Relaxed crystal structures

Ba2LuNbO6 (Fm-3m), relaxed in PBE:
{"group": "Fm-3m", "cell": {"a": 8.442}, "sites": [["Ba", "8c", 0.25, 0.25, 0.25], ["Lu", "4a", 0, 0, 0], ["Nb", "4b", 0.5, 0.5, 0.5], ["O", "24e", 0.262, 0, 0]]}

LuHfNbO6 (Pc), relaxed in PBE:
{"group": "Pc", "cell": {"a": 7.989, "b": 5.323, "c": 5.31, "beta": 103.66}, "sites": [["Lu", "2a", 0, 0.7437, 0.25], ["Nb", "2a", 0.3324, 0.299, 0.3009], ["Hf", "2a", 0.699, 0.774, 0.6477], ["O", "2a", 0.1727, 0.441, 0.5136], ["O", "2a", 0.1733, 0.0658, 0.1378], ["O", "2a", 0.4637, 0.4007, 0.042], ["O", "2a", 0.5281, 0.0992, 0.4382], ["O", "2a", 0.8106, 0.5012, 0.4418], ["O", "2a", 0.8405, -0.0041, 0.4357]]}

Lu4Nb2O11 (P2), relaxed in PBE:
{"group": "P2", "cell": {"a": 8.182, "b": 5.422, "c": 5.32, "beta": 110.68}, "sites": [["Nb", "1a", 0, 0.296, 0], ["Nb", "1b", 0, 0.7065, 0.5], ["Lu", "2e", 0.3316, 0.7885, 0.1288], ["Lu", "2e", 0.3267, 0.2332, 0.6652], ["O", "2e", 0.1413, 0.4602, 0.8276], ["O", "2e", 0.1844, 0.5756, 0.3689], ["O", "2e", 0.164, 0.0929, 0.2335], ["O", "2e", 0.1541, 0.9407, 0.7316], ["O", "1c", 0.5, 0.0311, 0], ["O", "1c", 0.5, 0.5234, 0], ["O", "1d", 0.5, 0.9968, 0.5]]}

YbNbO4 (C2/c), relaxed in PBE:
{"group": "I2/a", "cell": {"a": 5.286, "b": 10.964, "c": 5.114, "beta": 93.82}, "sites": [["Yb", "4e", 0.25, 0.6224, 0], ["Nb", "4e", 0.25, 0.1403, 0], ["O", "8f", 0.0876, 0.4618, 0.2505], ["O", "8f", -0.0014, 0.7182, 0.2971]]}

LuHfNbO6 (C2/c), relaxed in PBE:
{"group": "C2/c", "cell": {"a": 5.469, "b": 16.311, "c": 5.164, "beta": 101.73}, "sites": [["Lu", "4e", 0, 0.9076, 0.75], ["Nb", "4e", 0.5, 0.939, 0.25], ["Hf", "4e", 0.5, 0.7724, 0.75], ["O", "8f", 0.7382, 0.9835, 0.0458], ["O", "8f", 0.3619, 0.8557, 1.0056], ["O", "8f", 0.8642, 0.8133, -0.0299]]}
